Relaxed structures from a DFT study of interstitial H in amorphous Ga-Zn oxide (Ga:Zn = 1:1)

They can include metastable forms and reference structures, such as a clean host or a free molecule. Learned potentials proposed many of the starting structures, and made any amorphous part.

A periodic cell (Ga36HO90Zn36, charge -1), relaxed in HSE06:
163
Lattice="12.6926 0 0 0 12.6926 0 0 0 12.6926" pbc="T T T"
Zn 10.671 2.678 0.142
O 10.993 7.851 0.121
O 4.301 9.39 0.108
O 5.596 3.019 0.238
O 7.544 12.674 0.348
O 1.969 3.42 0.404
O 11.628 4.767 0.422
Ga 7.361 6.749 0.39
O 4.281 12.598 0.434
O 8.686 2.924 0.666
Ga 1.166 1.828 0.803
Ga 2.528 9.216 0.77
Zn 7.296 10.7 0.76
O 8.888 5.862 0.911
O 9.29 10.456 0.939
Ga 8.186 1.293 1.414
O 12.148 2.26 1.379
O 2.244 10.957 1.422
O 12.034 11.749 1.375
O 4.007 5.365 1.56
O 6.086 7.24 1.607
Ga 5.141 8.795 1.603
O 0.613 8.908 1.648
Ga 10.247 11.632 1.937
Ga 3.334 12.375 1.968
O 9.732 0.676 2.139
Ga 5.794 3.001 2.108
Zn 2.817 4.002 2.095
O 2.1 1.06 2.208
O 3.411 8.332 2.237
Ga 0.608 10.704 2.212
Zn 12.12 4.2 2.273
Zn 8.698 4.468 2.34
O 6.148 10.158 2.279
O 6.682 4.562 2.373
O 6.805 1.582 2.587
Ga 5.377 5.865 2.641
Ga 12.493 7.884 2.937
Zn 11.046 1.78 3.043
O 10.397 3.616 3.147
O 4.288 3.018 3.18
O 1.26 3.855 3.22
O 12.386 6.002 3.214
O 10.772 8.181 3.366
O 4.202 12.15 3.611
O 10.478 11.147 3.672
Zn 6.049 0.312 3.873
Zn 1.568 1.972 3.864
Ga 2.739 7.963 3.895
Zn 10.423 6.469 4.039
Ga 6.815 10.169 4.049
O 0.769 11.02 3.97
O 8.773 5.506 4.057
O 7.915 8.755 4.105
O 7.615 11.844 4.056
O 5.528 6.675 4.233
O 12.465 1.345 4.348
Ga 1.138 5.394 4.309
O 0.937 8.047 4.347
Zn 9.704 9.453 4.272
O 2.817 6.176 4.351
Zn 7.433 6.91 4.536
Zn 11.97 12.031 4.554
H 9.975 0.688 4.811
Ga 4.393 2.772 5.004
Zn 9.933 4.105 5.006
O 3.104 9.35 5.01
Ga 3.872 11.003 5.072
Ga 9.043 12.167 5.203
O 5.733 1.574 5.365
Zn 1.161 9.745 5.389
O 2.709 2.139 5.508
O 5.641 10.565 5.462
Zn 4.333 6.232 5.662
O 0.694 4.645 5.882
O 10.58 5.898 5.969
O 9.39 10.472 5.958
O 4.528 4.297 6.054
Ga 12.102 1.646 6.174
O 10.712 2.818 6.18
O 2.74 11.608 6.439
O 12.004 12.49 6.435
O 7.664 6.874 6.45
O 8.345 0.433 6.747
Zn 1.901 3.557 6.836
Zn 2.311 0.775 6.915
O 12.675 9.61 6.913
Ga 6.648 1.51 6.958
Zn 12.082 5.405 7.05
Ga 9.296 6.54 7.098
O 4.603 7.301 7.249
O 7.83 2.936 7.327
Zn 9.521 1.936 7.384
O 0.739 2.028 7.416
Zn 6.025 10.777 7.364
Ga 9.393 9.803 7.645
Ga 12.253 11.26 7.737
Zn 6.434 7.116 7.822
Ga 4.658 4.11 7.875
O 6.093 0.008 8.008
O 9.825 8.057 8.033
O 0.541 6.627 8.062
O 5.355 2.44 8.16
Ga 0.522 8.402 8.207
O 2.932 4.032 8.412
O 4.524 10.158 8.369
O 7.733 10.309 8.385
Ga 2.868 11.09 8.356
O 8.934 5.358 8.487
Ga 3.915 8.409 8.525
O 10.617 10.915 8.533
Zn 8.088 12.232 8.456
O 3.199 0.295 8.632
Ga 7.506 4.154 8.642
O 2.211 9.123 8.613
O 10.836 1.426 8.744
O 5.952 5.151 8.681
O 11.506 4.512 8.758
O 0.982 11.44 8.907
Ga 4.841 0.967 9.144
Zn 12.319 2.71 9.056
Zn 0.248 5.546 9.636
O 7.139 7.649 9.597
Zn 9.131 7.424 9.829
Ga 9.963 4.462 9.909
O 12.583 8.828 9.902
O 8.514 0.343 10.127
O 4.186 7.557 10.115
Ga 2.715 3.615 10.238
Zn 11.071 10.105 10.215
O 0.878 3.643 10.316
O 8.161 3.638 10.265
Zn 7.349 9.456 10.306
Ga 10.092 1.281 10.402
Zn 5.719 6.428 10.351
Ga 1.288 10.138 10.494
Zn 2.286 0.359 10.573
O 3.447 1.985 10.634
O 2.882 11.167 10.618
O 5.67 0.678 10.739
O 9.445 9.262 10.739
O 10.63 3.019 10.915
O 10.06 6.05 10.864
Zn 2.667 6.888 11.02
O 3.539 5.036 11.054
O 0.833 6.27 11.329
Ga 7.181 12.541 11.276
O 12.441 10.819 11.404
O 6.556 10.787 11.456
Zn 12.657 7.984 11.81
O 1.789 8.751 11.828
Zn 4.487 11.046 11.817
O 10.694 0.58 11.972
O 1.014 0.705 12.036
O 6.46 5.568 11.952
Zn 7.43 3.749 12.054
Zn 4.627 1.528 12.177
Zn 0.645 4.49 12.171
Ga 12.214 12.36 12.299
Zn 4.658 4.766 12.553
O 7.795 8.421 12.57
Ga 9.536 8.981 12.577
Ga 10.445 6.07 12.661

A periodic cell (Ga36HO90Zn36, charge -1), relaxed in r2SCAN:
163
Lattice="12.6926 0 0 0 12.6926 0 0 0 12.6926" pbc="T T T"
O 4.289 9.466 0.039
Zn 10.711 2.74 0.136
O 10.996 7.88 0.116
O 5.604 3.004 0.184
O 7.604 0.008 0.313
Ga 7.382 6.745 0.328
O 2.038 3.446 0.446
O 11.673 4.788 0.401
O 4.301 12.638 0.476
O 8.713 2.965 0.655
Ga 2.538 9.26 0.738
Zn 7.26 10.764 0.77
Ga 1.22 1.862 0.879
O 8.92 5.888 0.877
O 9.248 10.435 1.102
Ga 8.2 1.335 1.39
O 12.172 2.296 1.39
O 4.032 5.391 1.535
O 6.096 7.252 1.534
Ga 5.151 8.805 1.498
O 2.229 10.973 1.473
O 11.927 11.735 1.502
O 0.627 8.879 1.603
Ga 3.321 12.409 1.986
Ga 5.798 3.01 2.056
Ga 10.146 11.673 2.091
Zn 2.831 4.076 2.155
O 3.434 8.324 2.169
O 6.092 10.182 2.241
Ga 0.575 10.67 2.184
O 9.682 0.731 2.276
O 2.108 1.089 2.318
Zn 12.141 4.24 2.262
Zn 8.716 4.49 2.298
O 6.703 4.572 2.338
O 6.799 1.585 2.557
Ga 5.413 5.894 2.61
Ga 12.543 7.89 2.929
Zn 11.096 1.837 3.02
O 4.308 3.046 3.149
O 10.401 3.653 3.108
O 1.248 3.93 3.243
O 12.323 6.023 3.182
O 10.84 8.269 3.398
O 4.208 12.137 3.616
Zn 6.027 0.305 3.815
Ga 2.85 7.902 3.848
Zn 1.567 2.068 3.911
O 8.789 5.56 4.016
Zn 10.448 6.505 4.012
O 7.92 8.752 3.975
Ga 6.751 10.118 4
O 0.602 10.757 3.977
O 10.295 11.397 3.95
O 7.571 11.804 4.005
O 5.559 6.759 4.186
O 12.47 1.311 4.329
Ga 1.136 5.526 4.323
O 2.927 6.103 4.294
O 1.023 7.847 4.345
Zn 9.706 9.391 4.335
Zn 7.464 6.938 4.529
Zn 12.087 12.028 4.573
Ga 4.443 2.799 4.967
Zn 9.93 4.147 4.963
O 3.105 9.317 4.962
Ga 3.87 10.981 5.066
Ga 8.929 11.889 5.243
O 5.743 1.547 5.326
Zn 1.19 9.596 5.443
O 2.755 2.208 5.492
O 5.64 10.517 5.468
Zn 4.415 6.23 5.637
O 0.706 4.719 5.878
O 10.593 2.696 5.996
O 4.689 4.312 6.008
O 10.604 5.883 5.951
O 9.243 10.232 6.021
Ga 12.061 1.644 6.162
O 7.718 6.94 6.449
O 2.658 11.585 6.352
O 11.781 12.49 6.415
O 8.49 0.365 6.591
Zn 2.337 0.789 6.832
Zn 1.88 3.58 6.813
Ga 6.622 1.499 6.93
O 12.569 9.569 6.858
Zn 12.075 5.364 7.089
Ga 9.329 6.505 7.112
O 4.684 7.292 7.216
O 0.753 2.014 7.29
O 7.83 2.87 7.304
Zn 9.529 1.95 7.4
Zn 6.049 10.767 7.381
Ga 12.173 11.237 7.684
Ga 4.692 4.106 7.831
Ga 9.342 9.688 7.752
Zn 6.493 7.115 7.852
O 6.195 0.008 7.986
O 5.351 2.419 8.143
O 0.441 6.651 8.12
O 9.863 7.976 8.127
Ga 0.486 8.434 8.218
O 2.955 4.074 8.349
Ga 2.821 11.082 8.305
O 8.987 5.246 8.432
Ga 3.926 8.421 8.437
O 2.223 9.098 8.357
O 4.515 10.19 8.351
O 7.71 10.295 8.45
Zn 8.212 12.216 8.399
O 3.227 0.279 8.497
O 10.544 10.909 8.525
Ga 7.528 4.09 8.645
O 10.773 1.412 8.724
O 11.602 4.356 8.732
O 5.995 5.128 8.662
O 0.93 11.372 8.816
Ga 4.812 0.946 9.13
Zn 12.476 2.523 9.2
O 7.157 7.607 9.642
Zn 0.27 5.532 9.662
H 0.551 1.155 9.826
Ga 10.047 4.406 9.854
Zn 9.143 7.416 9.911
O 12.594 8.929 9.914
O 8.521 0.327 10.104
O 4.181 7.608 10.062
Ga 2.787 3.673 10.193
Zn 11.045 10.182 10.243
O 8.21 3.564 10.253
Zn 5.638 6.363 10.322
Zn 1.989 0.544 10.386
Ga 10.099 1.281 10.416
O 0.975 3.798 10.373
Zn 7.309 9.405 10.4
Ga 1.215 10.298 10.544
O 3.449 1.997 10.555
O 2.8 11.315 10.564
O 5.597 0.568 10.734
O 10.132 6.015 10.816
O 9.452 9.296 10.776
O 10.704 3.008 10.915
O 3.671 5.095 10.974
Zn 2.667 6.955 10.957
Ga 7.18 12.527 11.241
O 0.882 6.351 11.366
O 6.552 10.785 11.499
O 12.364 10.918 11.458
Zn 12.668 8.048 11.815
O 1.772 8.875 11.795
Zn 4.412 11.163 11.762
O 6.491 5.545 11.91
Zn 7.446 3.742 12.019
O 10.647 0.632 12.051
Zn 4.553 1.532 12.134
Zn 0.737 4.553 12.215
O 1.104 0.584 12.289
Ga 12.181 12.441 12.421
Zn 4.671 4.76 12.545
O 7.796 8.436 12.53
Ga 10.484 6.085 12.626
Ga 9.535 9.026 12.626

A periodic cell (Ga36HO90Zn36, charge -1), relaxed in HSE06:
163
Lattice="12.6926 0 0 0 12.6926 0 0 0 12.6926" pbc="T T T"
O 4.28 9.463 0.049
Zn 10.705 2.73 0.131
O 10.993 7.876 0.106
O 5.6 3.006 0.194
O 7.606 0.004 0.315
Ga 7.382 6.75 0.336
O 11.674 4.798 0.402
O 2.021 3.443 0.453
O 4.287 12.637 0.47
O 8.708 2.956 0.655
Ga 2.531 9.264 0.744
Zn 7.265 10.754 0.764
Ga 1.21 1.86 0.882
O 8.918 5.89 0.872
O 9.256 10.433 1.1
Ga 8.197 1.333 1.39
O 12.167 2.3 1.39
O 4.036 5.383 1.541
O 6.087 7.251 1.53
Ga 5.14 8.8 1.503
O 2.227 10.971 1.485
O 11.924 11.728 1.489
O 0.62 8.885 1.617
Ga 3.318 12.409 1.983
Ga 5.802 3.014 2.061
Zn 2.836 4.061 2.149
Ga 10.148 11.679 2.078
O 3.424 8.322 2.166
O 6.093 10.167 2.238
Ga 0.57 10.673 2.184
O 9.681 0.732 2.268
O 2.115 1.095 2.312
Zn 12.142 4.249 2.259
Zn 8.719 4.504 2.304
O 6.704 4.572 2.341
O 6.797 1.587 2.551
Ga 5.415 5.891 2.607
Ga 12.539 7.894 2.937
Zn 11.091 1.846 3.017
O 10.407 3.663 3.111
O 4.318 3.049 3.155
O 1.253 3.927 3.246
O 12.345 6.028 3.193
O 10.841 8.258 3.415
O 4.208 12.136 3.61
Zn 6.026 0.316 3.82
Ga 2.832 7.915 3.842
Zn 1.563 2.061 3.911
O 10.277 11.405 3.939
O 8.799 5.562 4.021
Zn 10.467 6.495 4.03
O 7.905 8.757 3.989
Ga 6.738 10.119 3.998
O 0.589 10.776 3.971
O 7.556 11.8 4.016
O 5.563 6.737 4.184
O 12.464 1.309 4.33
Ga 1.146 5.512 4.323
O 2.914 6.127 4.3
O 1.018 7.874 4.342
Zn 9.69 9.398 4.309
Zn 7.464 6.934 4.534
Zn 12.063 12.032 4.572
O 3.103 9.33 4.943
Ga 4.439 2.803 4.97
Zn 9.927 4.138 4.967
Ga 3.869 10.985 5.062
Ga 8.916 11.881 5.243
O 5.746 1.563 5.327
Zn 1.185 9.609 5.425
O 2.759 2.199 5.492
O 5.632 10.517 5.464
Zn 4.411 6.233 5.634
O 0.725 4.732 5.886
O 10.597 2.679 5.984
O 4.668 4.312 6.016
O 10.602 5.871 5.963
O 9.258 10.234 6.013
Ga 12.067 1.636 6.162
O 2.676 11.586 6.36
O 11.804 12.486 6.42
O 7.723 6.926 6.451
O 8.488 0.357 6.587
Zn 2.343 0.784 6.842
Zn 1.888 3.574 6.812
Ga 6.612 1.506 6.933
O 12.591 9.567 6.865
Zn 12.089 5.377 7.091
Ga 9.329 6.498 7.116
O 4.684 7.296 7.219
O 0.755 2.015 7.284
O 7.823 2.862 7.316
Zn 9.526 1.94 7.378
Zn 6.038 10.775 7.379
Ga 9.348 9.691 7.739
Ga 12.186 11.229 7.683
Ga 4.693 4.107 7.835
Zn 6.494 7.108 7.844
O 6.194 0.016 7.983
O 5.344 2.42 8.138
O 0.449 6.659 8.125
O 9.85 7.976 8.119
Ga 0.503 8.437 8.222
Ga 2.829 11.079 8.315
O 2.962 4.07 8.355
O 8.987 5.24 8.43
Ga 3.931 8.418 8.445
O 2.234 9.096 8.375
O 4.518 10.183 8.357
O 7.718 10.3 8.433
Zn 8.197 12.222 8.401
O 3.239 0.272 8.504
O 10.559 10.893 8.514
Ga 7.532 4.089 8.647
O 10.759 1.423 8.724
O 11.598 4.369 8.738
O 5.998 5.12 8.662
O 0.938 11.359 8.813
Ga 4.813 0.955 9.136
Zn 12.468 2.525 9.199
O 7.16 7.615 9.635
Zn 0.269 5.531 9.661
H 0.535 1.135 9.828
Ga 10.044 4.409 9.856
Zn 9.145 7.421 9.908
O 12.602 8.929 9.913
O 8.524 0.319 10.108
O 4.186 7.595 10.061
Ga 2.785 3.668 10.193
Zn 11.049 10.174 10.234
O 8.207 3.573 10.253
Zn 5.661 6.376 10.322
Zn 1.992 0.542 10.389
Ga 10.095 1.283 10.411
O 0.977 3.795 10.369
Zn 7.325 9.422 10.381
Ga 1.215 10.293 10.544
O 3.45 1.997 10.553
O 2.798 11.307 10.562
O 5.622 0.6 10.728
O 10.118 6.013 10.82
O 9.454 9.296 10.781
O 10.69 3.008 10.913
O 3.657 5.083 10.989
Zn 2.678 6.937 10.966
Ga 7.181 12.531 11.247
O 0.883 6.35 11.359
O 12.365 10.919 11.447
O 6.552 10.791 11.49
Zn 12.673 8.042 11.807
O 1.767 8.88 11.807
Zn 4.402 11.153 11.771
O 6.491 5.555 11.917
O 10.656 0.633 12.037
Zn 7.447 3.747 12.021
Zn 4.563 1.532 12.132
Zn 0.735 4.554 12.208
O 1.095 0.587 12.294
Ga 12.181 12.436 12.41
Zn 4.679 4.764 12.547
O 7.805 8.434 12.541
Ga 10.48 6.085 12.624
Ga 9.538 9.023 12.627
